Relaxed structures from a DFT study of N on Si's site at the 30° Shockley partial in Si (Fd-3m)

They can include metastable forms and reference structures, such as a clean host or a free molecule. Learned potentials proposed many of the starting structures, and made any amorphous part.

The defect in the perfect supercell (NSi575, charge -1), relaxed in r2SCAN:
576
Lattice="20.0042 -18.8602 0 20.0042 18.8602 0 0 0 15.3993" pbc="T T T"
Si 20.005 -16.506 -0.001
Si 22.228 -15.715 -0.001
Si 15.56 -13.37 -0.001
Si 22.236 -13.356 -0.001
Si 17.782 -12.578 -0.001
Si 11.114 -10.221 0
Si 17.786 -10.219 0
Si 13.338 -9.434 0
Si 20.01 -9.43 0
Si 13.338 -7.075 0
Si 20.016 -7.071 0
Si 8.889 -6.289 0.001
Si 15.562 -6.287 0
Si 8.89 -3.93 0.001
Si 15.561 -3.929 0.001
Si 22.235 -3.929 -0.001
Si 28.913 -3.942 0.003
Si 4.443 -3.144 0
Si 11.113 -3.143 0.001
Si 17.784 -3.141 0.001
Si 4.446 -0.785 0
Si 11.114 -0.784 0.001
Si 17.781 -0.782 0.001
Si 24.453 -0.788 0
Si 6.668 0.003 0
Si 13.336 0.003 0.001
Si 20.005 0.002 0.001
Si 6.672 2.362 -0.001
Si 13.335 2.362 0.001
Si 20.002 2.361 0.001
Si 26.675 2.35 -0.001
Si 22.226 3.144 0
Si 8.893 3.152 -0.001
Si 15.555 3.155 0.001
Si 15.551 5.514 -0.001
Si 22.224 5.502 0
Si 28.897 5.489 0
Si 24.448 6.285 0
Si 31.119 6.28 0
Si 24.446 8.644 0
Si 26.671 9.426 0
Si 26.669 11.785 0.001
Si 22.215 12.573 0
Si 22.224 14.931 0
Si 32.238 -6.292 1.824
Si 18.893 -15.72 1.924
Si 18.898 -13.361 1.924
Si 25.567 -13.355 1.924
Si 14.449 -12.581 1.924
Si 21.121 -12.572 1.924
Si 14.451 -10.221 1.924
Si 21.127 -10.213 1.923
Si 27.796 -10.208 1.922
Si 16.674 -9.432 1.925
Si 23.352 -9.426 1.921
Si 10.002 -7.075 1.926
Si 16.677 -7.074 1.925
Si 23.37 -7.069 1.916
Si 30.017 -7.057 1.915
Si 12.226 -6.288 1.926
Si 18.9 -6.286 1.925
Si 25.604 -6.288 1.904
Si 5.555 -3.931 1.926
Si 12.226 -3.93 1.926
Si 18.897 -3.927 1.925
Si 25.572 -3.932 1.922
Si 32.219 -3.943 1.915
Si 27.794 -3.15 1.92
Si 34.444 -3.156 1.914
Si 7.778 -3.143 1.925
Si 14.449 -3.142 1.926
Si 21.121 -3.143 1.924
Si 1.108 -0.789 1.923
Si 7.78 -0.784 1.925
Si 14.448 -0.783 1.926
Si 21.117 -0.785 1.926
Si 27.79 -0.795 1.922
Si 34.45 -0.799 1.921
Si 3.331 -0.001 1.924
Si 10.002 0.004 1.925
Si 16.669 0.007 1.926
Si 23.341 -0.001 1.925
Si 30.022 -0.041 1.903
Si 36.671 -0.008 1.923
Si 30.014 2.326 1.915
Si 3.335 2.358 1.924
Si 10.004 2.363 1.924
Si 16.666 2.366 1.926
Si 23.338 2.357 1.925
Si 36.675 2.351 1.923
Si 5.558 3.147 1.924
Si 18.89 3.149 1.925
Si 25.563 3.14 1.924
Si 32.231 3.129 1.921
Si 12.225 3.154 1.924
Si 12.224 5.513 1.921
Si 18.886 5.508 1.924
Si 25.56 5.498 1.925
Si 32.23 5.489 1.923
Si 7.785 6.294 1.924
Si 14.434 6.329 1.909
Si 21.111 6.29 1.925
Si 27.785 6.279 1.924
Si 21.107 8.648 1.924
Si 27.783 8.639 1.925
Si 14.417 8.703 1.886
Si 10.012 9.443 1.915
Si 16.651 9.444 1.915
Si 23.332 9.43 1.925
Si 30.006 9.426 1.925
Si 16.604 11.797 1.885
Si 23.328 11.788 1.925
Si 18.849 12.572 1.907
Si 25.554 12.571 1.926
Si 18.882 14.928 1.92
Si 21.107 15.713 1.923
Si 20.005 -16.504 3.849
Si 22.228 -15.717 3.85
Si 15.562 -13.364 3.849
Si 22.232 -13.358 3.85
Si 17.785 -12.575 3.849
Si 24.454 -12.571 3.849
Si 11.115 -10.222 3.85
Si 17.789 -10.217 3.849
Si 24.459 -10.213 3.849
Si 13.339 -9.434 3.85
Si 20.013 -9.429 3.849
Si 26.681 -9.427 3.848
Si 20.019 -7.071 3.847
Si 26.685 -7.069 3.847
Si 22.247 -6.287 3.843
Si 28.907 -6.286 3.846
Si 22.234 -3.929 3.849
Si 28.898 -3.931 3.85
Si 35.554 -3.931 3.845
Si 31.121 -3.154 3.845
Si 4.439 -3.146 3.85
Si 24.458 -3.147 3.847
Si 4.443 -0.787 3.849
Si 11.114 -0.783 3.85
Si 24.455 -0.789 3.849
Si 31.12 -0.799 3.846
Si 37.784 -0.789 3.849
Si 6.667 0 3.85
Si 26.679 -0.005 3.846
Si 33.341 -0.009 3.847
Si 33.342 2.348 3.848
Si 6.669 2.359 3.85
Si 13.335 2.365 3.849
Si 26.676 2.352 3.848
Si 8.891 3.147 3.85
Si 28.903 3.125 3.842
Si 35.564 3.138 3.849
Si 15.553 3.164 3.847
Si 8.893 5.505 3.849
Si 15.545 5.527 3.839
Si 28.898 5.487 3.846
Si 11.113 6.296 3.848
Si 17.772 6.298 3.846
Si 31.12 6.278 3.849
Si 11.112 8.654 3.845
Si 17.765 8.656 3.842
Si 13.331 9.447 3.84
Si 19.99 9.435 3.846
Si 13.32 11.799 3.802
Si 19.974 11.792 3.838
Si 15.542 12.573 3.84
Si 22.205 12.572 3.846
Si 22.219 14.929 3.849
Si 17.774 15.714 3.847
Si 20.002 18.858 3.849
Si 13.34 -7.075 3.85
Si 8.888 -6.289 3.851
Si 15.565 -6.288 3.851
Si 8.89 -3.93 3.85
Si 15.562 -3.929 3.851
Si 11.114 -3.143 3.85
Si 17.785 -3.14 3.851
Si 17.781 -0.78 3.852
Si 13.336 0.006 3.85
Si 20.005 0.003 3.851
Si 20.002 2.362 3.851
Si 22.226 3.145 3.851
Si 22.222 5.503 3.851
Si 24.448 6.285 3.85
Si 24.444 8.644 3.851
Si 26.67 9.425 3.851
Si 26.667 11.784 3.852
Si 18.894 -15.719 5.775
Si 18.897 -13.361 5.775
Si 25.565 -13.357 5.775
Si 14.451 -12.578 5.775
Si 21.12 -12.573 5.775
Si 14.452 -10.219 5.775
Si 21.123 -10.214 5.775
Si 27.788 -10.211 5.775
Si 16.676 -9.431 5.775
Si 23.347 -9.428 5.775
Si 10.002 -7.076 5.775
Si 16.681 -7.073 5.775
Si 23.35 -7.07 5.775
Si 30.012 -7.068 5.775
Si 12.226 -6.288 5.775
Si 18.906 -6.286 5.775
Si 25.573 -6.287 5.775
Si 32.233 -6.289 5.775
Si 5.553 -3.932 5.775
Si 12.226 -3.929 5.775
Si 18.898 -3.928 5.775
Si 25.566 -3.93 5.775
Si 32.227 -3.935 5.774
Si 7.777 -3.145 5.775
Si 14.449 -3.141 5.775
Si 21.122 -3.144 5.775
Si 27.787 -3.145 5.775
Si 34.449 -3.148 5.774
Si 1.109 -0.788 5.775
Si 7.779 -0.786 5.775
Si 14.448 -0.782 5.775
Si 21.119 -0.785 5.775
Si 27.787 -0.789 5.774
Si 34.45 -0.791 5.774
Si 3.332 -0.001 5.775
Si 10.002 0.002 5.775
Si 16.668 0.013 5.776
Si 23.343 -0.002 5.775
Si 30.011 -0.01 5.774
Si 36.673 -0.004 5.774
Si 30.009 2.347 5.774
Si 3.335 2.357 5.775
Si 10.002 2.361 5.775
Si 16.662 2.375 5.776
Si 23.34 2.356 5.774
Si 36.676 2.353 5.775
Si 5.558 3.145 5.775
Si 25.565 3.139 5.774
Si 32.232 3.135 5.774
Si 12.224 3.151 5.775
Si 18.888 3.152 5.775
Si 12.222 5.51 5.775
Si 18.882 5.511 5.775
Si 25.561 5.497 5.774
Si 32.232 5.494 5.775
Si 7.782 6.291 5.775
Si 14.441 6.304 5.774
Si 21.107 6.292 5.775
Si 27.788 6.274 5.775
Si 27.784 8.635 5.775
Si 14.436 8.662 5.775
Si 21.102 8.651 5.775
Si 10.005 9.435 5.775
Si 16.66 9.437 5.775
Si 23.328 9.431 5.775
Si 30.007 9.425 5.775
Si 16.649 11.793 5.775
Si 23.319 11.788 5.775
Si 18.874 12.573 5.774
Si 25.549 12.57 5.775
Si 18.883 14.93 5.774
Si 21.108 15.714 5.775
Si 20.005 -16.504 7.7
Si 22.228 -15.717 7.701
Si 15.562 -13.364 7.7
Si 22.231 -13.358 7.701
Si 17.785 -12.575 7.701
Si 24.454 -12.571 7.701
Si 11.115 -10.222 7.7
Si 17.789 -10.217 7.701
Si 24.459 -10.213 7.701
Si 13.339 -9.434 7.7
Si 20.013 -9.429 7.702
Si 26.682 -9.426 7.703
Si 13.34 -7.075 7.7
Si 20.019 -7.071 7.703
Si 26.685 -7.069 7.703
Si 8.888 -6.289 7.699
Si 15.565 -6.287 7.699
Si 22.247 -6.287 7.707
Si 28.906 -6.286 7.704
Si 8.89 -3.93 7.7
Si 15.562 -3.929 7.7
Si 22.234 -3.929 7.701
Si 28.898 -3.93 7.699
Si 35.554 -3.931 7.704
Si 31.122 -3.153 7.702
Si 4.44 -3.146 7.7
Si 11.114 -3.142 7.7
Si 17.785 -3.14 7.699
Si 24.458 -3.147 7.703
Si 4.443 -0.787 7.7
Si 11.114 -0.783 7.7
Si 17.781 -0.781 7.699
Si 24.455 -0.789 7.701
Si 31.12 -0.798 7.702
Si 37.784 -0.789 7.7
Si 6.666 0 7.7
Si 13.336 0.006 7.7
Si 20.005 0.003 7.699
Si 26.679 -0.005 7.702
Si 33.341 -0.009 7.702
Si 33.342 2.349 7.701
Si 6.669 2.359 7.701
Si 13.335 2.366 7.701
Si 20.002 2.362 7.699
Si 26.675 2.352 7.701
Si 8.891 3.147 7.701
Si 22.227 3.145 7.699
Si 28.903 3.125 7.706
Si 35.564 3.138 7.7
Si 15.553 3.166 7.705
Si 8.893 5.505 7.701
Si 15.544 5.53 7.712
Si 22.222 5.503 7.698
Si 28.899 5.487 7.703
Si 11.113 6.296 7.702
Si 17.772 6.298 7.703
Si 24.448 6.285 7.699
Si 31.12 6.279 7.701
Si 24.444 8.644 7.699
Si 11.112 8.654 7.705
Si 17.765 8.656 7.707
Si 13.332 9.446 7.71
Si 19.99 9.435 7.703
Si 26.669 9.425 7.699
Si 13.32 11.799 7.748
Si 19.974 11.792 7.711
Si 26.667 11.785 7.698
Si 15.542 12.572 7.71
Si 22.205 12.571 7.704
Si 22.219 14.929 7.701
Si 17.773 15.714 7.702
Si 20.002 18.858 7.7
Si 18.893 -15.72 9.626
Si 18.898 -13.361 9.626
Si 25.567 -13.355 9.626
Si 14.449 -12.581 9.626
Si 21.121 -12.572 9.627
Si 14.451 -10.221 9.625
Si 21.127 -10.213 9.627
Si 27.796 -10.208 9.628
Si 16.674 -9.432 9.625
Si 23.352 -9.426 9.629
Si 10.002 -7.076 9.624
Si 16.677 -7.074 9.625
Si 23.37 -7.069 9.634
Si 30.016 -7.058 9.633
Si 12.226 -6.288 9.624
Si 18.901 -6.286 9.626
Si 25.604 -6.287 9.646
Si 5.555 -3.931 9.624
Si 12.226 -3.93 9.625
Si 18.897 -3.927 9.625
Si 25.572 -3.932 9.627
Si 32.219 -3.942 9.633
Si 34.444 -3.156 9.634
Si 7.778 -3.143 9.625
Si 14.449 -3.142 9.624
Si 21.121 -3.143 9.626
Si 27.794 -3.15 9.629
Si 1.108 -0.789 9.626
Si 7.78 -0.784 9.625
Si 14.448 -0.783 9.624
Si 21.117 -0.784 9.624
Si 27.791 -0.795 9.627
Si 34.45 -0.799 9.627
Si 3.331 -0.001 9.626
Si 10.002 0.004 9.626
Si 16.67 0.007 9.624
Si 23.341 -0.001 9.624
Si 30.022 -0.04 9.646
Si 36.671 -0.007 9.626
Si 30.014 2.326 9.634
Si 3.336 2.358 9.626
Si 10.004 2.364 9.627
Si 16.666 2.366 9.624
Si 23.338 2.357 9.624
Si 36.675 2.351 9.626
Si 5.558 3.147 9.626
Si 18.89 3.149 9.624
Si 25.563 3.14 9.625
Si 32.231 3.129 9.628
Si 12.226 3.154 9.626
Si 12.224 5.513 9.629
Si 18.887 5.508 9.626
Si 25.56 5.498 9.624
Si 32.23 5.489 9.626
Si 7.785 6.294 9.627
Si 14.433 6.33 9.643
Si 21.111 6.29 9.624
Si 27.785 6.279 9.625
Si 21.107 8.648 9.626
Si 27.783 8.638 9.624
Si 10.012 9.443 9.635
Si 16.651 9.444 9.634
Si 23.332 9.43 9.625
Si 30.006 9.426 9.624
Si 23.329 11.788 9.624
Si 18.849 12.573 9.642
Si 25.555 12.571 9.624
Si 18.883 14.928 9.628
Si 21.107 15.713 9.626
Si 32.237 -6.291 9.726
Si 14.416 8.706 9.666
Si 16.604 11.797 9.665
Si 11.114 -10.221 11.549
Si 13.338 -9.434 11.55
Si 13.338 -7.075 11.55
Si 8.889 -6.289 11.549
Si 15.562 -6.287 11.55
Si 8.89 -3.93 11.549
Si 15.561 -3.929 11.55
Si 28.913 -3.941 11.546
Si 4.442 -3.144 11.55
Si 11.113 -3.143 11.549
Si 17.784 -3.14 11.55
Si 4.446 -0.785 11.55
Si 11.114 -0.784 11.55
Si 17.781 -0.781 11.549
Si 24.453 -0.788 11.549
Si 13.336 0.004 11.549
Si 20.005 0.002 11.549
Si 13.335 2.362 11.55
Si 20.003 2.361 11.549
Si 22.226 3.144 11.549
Si 15.556 3.155 11.549
Si 22.224 5.502 11.549
Si 28.897 5.49 11.55
Si 24.448 6.285 11.549
Si 31.119 6.28 11.55
Si 24.446 8.643 11.549
Si 26.671 9.426 11.549
Si 26.669 11.785 11.549
Si 22.216 12.573 11.549
Si 22.223 14.931 11.55
Si 20.005 -16.506 11.551
Si 22.229 -15.715 11.551
Si 15.56 -13.37 11.551
Si 22.235 -13.356 11.552
Si 17.783 -12.578 11.551
Si 24.46 -12.565 11.552
Si 17.786 -10.219 11.55
Si 24.47 -10.207 11.553
Si 20.01 -9.43 11.551
Si 26.696 -9.417 11.557
Si 20.016 -7.072 11.55
Si 26.748 -7.064 11.578
Si 22.242 -6.287 11.552
Si 29 -6.29 11.611
Si 22.235 -3.929 11.55
Si 35.556 -3.942 11.563
Si 31.156 -3.239 11.609
Si 24.459 -3.145 11.551
Si 31.136 -0.859 11.577
Si 37.781 -0.794 11.552
Si 6.668 0.003 11.55
Si 26.678 -0.007 11.551
Si 33.337 -0.026 11.556
Si 33.34 2.336 11.553
Si 6.672 2.362 11.551
Si 26.675 2.351 11.55
Si 28.9 3.129 11.551
Si 35.56 3.13 11.551
Si 8.893 3.152 11.552
Si 8.897 5.511 11.552
Si 15.552 5.514 11.551
Si 11.117 6.301 11.553
Si 17.775 6.295 11.551
Si 11.123 8.658 11.564
Si 17.769 8.653 11.554
Si 19.994 9.433 11.551
Si 13.304 9.535 11.601
Si 19.99 11.791 11.55
Si 15.452 12.57 11.599
Si 17.771 15.711 11.552
Si 19.999 18.857 11.552
Si 13.178 11.904 11.808
Si 18.883 -15.731 13.474
Si 18.892 -13.369 13.475
Si 25.585 -13.337 13.475
Si 14.449 -12.58 13.475
Si 21.117 -12.576 13.475
Si 14.45 -10.22 13.475
Si 21.123 -10.217 13.475
Si 27.843 -10.157 13.475
Si 16.673 -9.432 13.475
Si 23.348 -9.428 13.475
Si 30.074 -9.325 13.475
Si 10.001 -7.075 13.475
Si 16.676 -7.073 13.475
Si 23.36 -7.071 13.475
Si 30.323 -6.956 13.475
Si 12.225 -6.288 13.475
Si 18.9 -6.286 13.475
Si 25.589 -6.288 13.475
N 32.224 -6.282 13.473
Si 32.226 -4.267 13.471
Si 5.555 -3.931 13.474
Si 12.226 -3.93 13.475
Si 18.896 -3.927 13.475
Si 25.575 -3.931 13.474
Si 27.802 -3.156 13.474
Si 34.376 -3.242 13.473
Si 7.778 -3.144 13.475
Si 14.448 -3.142 13.475
Si 21.12 -3.143 13.475
Si 34.417 -0.861 13.474
Si 1.113 -0.785 13.474
Si 7.78 -0.785 13.475
Si 14.448 -0.783 13.475
Si 21.117 -0.784 13.475
Si 27.79 -0.799 13.474
Si 3.336 0.005 13.475
Si 10.002 0.002 13.475
Si 16.67 0.006 13.475
Si 23.341 -0.001 13.474
Si 30.017 -0.026 13.474
Si 36.647 -0.039 13.474
Si 30.012 2.335 13.474
Si 36.663 2.328 13.474
Si 3.343 2.365 13.475
Si 10.003 2.361 13.475
Si 16.666 2.366 13.475
Si 23.338 2.357 13.474
Si 12.225 3.148 13.475
Si 18.891 3.148 13.475
Si 25.562 3.14 13.474
Si 32.23 3.132 13.474
Si 5.567 3.16 13.475
Si 12.225 5.506 13.475
Si 18.887 5.506 13.474
Si 25.56 5.498 13.474
Si 32.23 5.491 13.474
Si 7.807 6.328 13.475
Si 14.442 6.303 13.474
Si 21.112 6.289 13.474
Si 27.785 6.279 13.474
Si 21.109 8.647 13.474
Si 27.783 8.638 13.474
Si 14.426 8.66 13.475
Si 16.652 9.444 13.474
Si 23.334 9.43 13.474
Si 30.006 9.426 13.474
Si 16.649 11.804 13.474
Si 23.33 11.788 13.474
Si 18.877 12.575 13.474
Si 25.556 12.571 13.474
Si 18.89 14.931 13.474
Si 21.114 15.718 13.475
Si 13.179 11.898 15.143
Si 28.998 -6.29 15.338
Si 31.157 -3.242 15.336
Si 15.452 12.57 15.349
Si 24.46 -12.566 15.397
Si 24.469 -10.207 15.396
Si 26.695 -9.417 15.393
Si 26.747 -7.065 15.372
Si 22.242 -6.287 15.398
Si 35.555 -3.942 15.385
Si 24.459 -3.145 15.398
Si 31.136 -0.861 15.37
Si 37.781 -0.795 15.396
Si 26.678 -0.008 15.397
Si 33.337 -0.026 15.391
Si 33.34 2.336 15.395
Si 28.9 3.129 15.397
Si 35.56 3.13 15.397
Si 8.898 5.511 15.398
Si 11.117 6.301 15.396
Si 17.775 6.296 15.398
Si 11.123 8.658 15.385
Si 17.769 8.653 15.395
Si 19.994 9.433 15.397
Si 13.305 9.532 15.351
Si 19.99 11.791 15.397
Si 17.77 15.71 15.395
Si 19.999 18.857 15.397
